Relaxed point defects in GaAlN2 (P-4m2)

Each is one defect in a periodic cell, named by the atoms that it adds and removes. Nearby atoms may have rearranged, and its site needn't be the most stable one. Unless it was free, the lattice is the bulk crystal's, which may come from another functional.

F in place of one N atom (Al18FGa18N35, charge +2), loosely relaxed in r2SCAN:
72
Lattice="-3.1385 -3.1385 8.8453 6.2771 -6.2771 4.4226 3.1385 9.4156 0" pbc="T T T"
N 3.142 4.694 1.154
N 3.139 7.837 1.154
Al 1.58 -1.585 2.207
Al 1.584 4.707 2.209
Al 4.717 4.703 2.205
Al 1.719 1.559 2.323
N 4.701 -3.149 3.257
N 1.564 -0.014 3.259
N 4.706 -0.007 3.256
N 1.565 3.134 3.258
N 4.709 3.131 3.257
N 1.57 6.27 3.256
N 4.712 6.271 3.259
Ga 6.279 -2.895 4.242
Ga 3.126 -3.136 4.419
Ga 0.005 -0.012 4.433
Ga 3.154 -0.012 4.434
Ga 6.278 0.03 4.407
Ga 0.006 3.134 4.429
Ga 3.158 3.135 4.429
Ga 6.263 3.123 4.418
Ga 3.141 6.277 4.409
N 3.151 -4.715 5.565
N 0 -1.576 5.574
N 3.14 -1.58 5.574
N 6.279 -1.577 5.58
N 0.011 1.562 5.566
N 3.142 1.564 5.57
N 6.28 1.567 5.576
N 3.148 4.708 5.562
F 6.279 -4.719 5.716
Al -1.567 -1.577 6.609
Al 1.569 -1.574 6.628
Al 4.698 -1.569 6.633
Al 1.577 1.558 6.626
Al 4.707 1.562 6.631
Al 7.838 1.555 6.632
Al 1.587 4.679 6.598
Al 4.697 4.7 6.629
Al 4.562 -4.718 6.747
N 4.717 -6.29 7.684
N -1.559 -3.144 7.678
N 1.568 -3.146 7.68
N 4.717 -3.144 7.683
N -1.56 -0.01 7.68
N 1.567 -0.008 7.681
N 4.71 -0.008 7.68
N 1.571 3.132 7.677
N 4.709 3.134 7.68
Ga 0.002 6.015 8.663
Ga 3.123 -6.294 8.849
Ga 0.014 -3.159 8.84
Ga 3.124 -3.138 8.846
Ga 0.02 -0.001 8.839
Ga 3.14 0.003 8.83
Ga 6.278 -0.007 8.831
Ga 0.007 3.089 8.826
Ga 3.138 3.125 8.834
N -0.006 -4.718 9.99
N 3.141 -4.715 9.995
N -0.008 -1.579 9.987
N 3.134 -1.571 9.985
N 6.28 -1.573 9.994
N 3.144 1.563 9.996
N 6.28 1.559 9.997
Al 1.556 -4.695 11.023
Al 4.726 -4.698 11.021
Al 1.583 -1.572 11.048
Al 4.697 -1.595 11.018
Al 4.709 1.561 11.032
N 4.707 -3.146 12.101
N 4.7 -0.007 12.101

F in place of one N atom (Al18FGa18N35), loosely relaxed in r2SCAN:
72
Lattice="-3.1385 -3.1385 8.8453 6.2771 -6.2771 4.4226 3.1385 9.4156 0" pbc="T T T"
N 3.141 4.734 1.117
N 3.139 7.972 1.105
Al 1.569 -1.553 2.176
Al 1.575 4.684 2.168
Al 4.706 4.706 2.173
Al 1.756 1.566 2.4
N 4.651 -3.137 3.183
N 4.714 3.143 3.25
N 1.567 6.265 3.215
N 4.701 6.275 3.223
N 1.626 -0.044 3.307
N 4.717 -0.005 3.253
N 1.623 3.176 3.304
Ga 6.274 -3.357 4.277
Ga 3.138 -3.152 4.383
Ga 6.293 -0.077 4.407
Ga 0.008 -0.02 4.414
Ga 0.009 3.147 4.415
Ga 6.294 3.106 4.397
Ga 3.185 3.152 4.445
Ga 3.137 6.266 4.376
Ga 3.184 -0.037 4.451
N 6.281 -1.712 5.527
N 0.018 -1.593 5.538
N 0.011 1.568 5.54
N 3.154 -4.725 5.573
N 3.152 -1.609 5.573
N 6.28 1.53 5.55
N 3.154 1.56 5.574
N 3.159 4.717 5.562
F 6.289 -4.728 6.511
Al -1.549 -1.58 6.584
Al 1.572 -1.585 6.608
Al 4.723 -1.615 6.609
Al 1.57 1.563 6.612
Al 4.723 1.553 6.619
Al 7.851 1.574 6.598
Al 1.575 4.701 6.599
Al 4.697 4.708 6.626
Al 4.54 -4.723 6.813
N -1.525 -3.152 7.611
N -1.522 0.003 7.603
N 4.662 -6.329 7.729
N 1.566 -3.142 7.676
N 4.669 -3.122 7.732
N 1.568 -0.014 7.655
N 4.718 -0.027 7.651
N 1.565 3.139 7.654
N 4.705 3.132 7.668
Ga -0.018 -3.135 8.813
Ga -0.007 0.019 8.809
Ga 3.139 -0.013 8.802
Ga 6.282 -0.011 8.813
Ga 3.125 3.144 8.815
Ga 0.004 3.203 8.821
Ga 3.1 -6.305 8.872
Ga 3.101 -3.126 8.864
N 3.121 1.562 9.944
N -0.007 -4.695 9.965
N 3.129 -4.709 9.991
N -0.009 -1.559 9.997
N 3.126 -1.564 9.982
N 6.279 -1.568 9.979
N 6.266 1.543 9.99
Al 1.553 -4.703 11.029
Al 4.718 -4.704 11.023
Al 4.703 -1.58 11.024
Al 4.674 1.553 11.011
Al 1.589 -1.566 11.051
N 4.657 -0.022 12.037
N 4.712 -3.142 12.085
Ga 3.136 -9.209 13.127

F in place of one N atom (Al18FGa18N35, charge +1, atomic moments summing to 0.6 μB), loosely relaxed in r2SCAN:
72
Lattice="-3.1385 -3.1385 8.8453 6.2771 -6.2771 4.4226 3.1385 9.4156 0" pbc="T T T"
N 3.14 4.718 1.138
N 3.139 7.906 1.121
Al 1.573 -1.568 2.19
Al 1.577 4.696 2.188
Al 4.711 4.707 2.19
Al 1.732 1.562 2.371
N 4.662 -3.133 3.209
N 1.568 6.267 3.236
N 4.703 6.275 3.242
N 1.593 -0.029 3.289
N 4.71 -0.003 3.251
N 4.709 3.139 3.252
N 1.592 3.155 3.285
Ga 6.277 -3.109 4.245
Ga 3.129 -3.144 4.402
Ga 0.008 -0.019 4.429
Ga 3.171 -0.026 4.443
Ga 6.283 -0.022 4.404
Ga 0.009 3.139 4.423
Ga 3.171 3.139 4.437
Ga 6.273 3.114 4.41
Ga 3.137 6.271 4.396
N 6.28 -1.644 5.542
N 3.159 -4.721 5.571
N 0.009 -1.586 5.56
N 3.147 -1.596 5.575
N 6.281 1.548 5.564
N 0.014 1.565 5.554
N 3.148 1.559 5.573
N 3.156 4.708 5.56
F 6.284 -4.721 6.134
Al -1.56 -1.579 6.602
Al 1.572 -1.58 6.62
Al 4.713 -1.592 6.619
Al 1.575 1.559 6.622
Al 4.715 1.556 6.626
Al 7.846 1.564 6.615
Al 1.584 4.684 6.596
Al 4.7 4.703 6.626
Al 4.555 -4.722 6.791
N -1.53 -3.157 7.635
N -1.526 0.006 7.631
N 4.692 -6.31 7.713
N 1.569 -3.145 7.679
N 4.696 -3.133 7.711
N 1.569 -0.013 7.671
N 4.715 -0.02 7.666
N 1.568 3.134 7.667
N 4.708 3.132 7.674
Ga -0.001 -3.141 8.827
Ga 0.009 0.014 8.826
Ga 3.141 -0.004 8.818
Ga 6.28 -0.01 8.824
Ga 0.004 3.148 8.823
Ga 3.132 3.135 8.825
Ga 3.111 -6.302 8.862
Ga 3.115 -3.131 8.854
N -0.01 -4.702 9.974
N 3.136 -4.711 9.992
N -0.015 -1.564 9.993
N 3.127 -1.569 9.982
N 6.281 -1.573 9.987
N 6.273 1.55 9.996
N 3.133 1.563 9.972
Al 1.552 -4.693 11.021
Al 4.723 -4.694 11.018
Al 1.582 -1.567 11.048
Al 4.698 -1.592 11.017
Al 4.693 1.557 11.026
N 4.709 -3.143 12.093
N 4.662 -0.023 12.06
Ga 6.276 -0.047 13.093
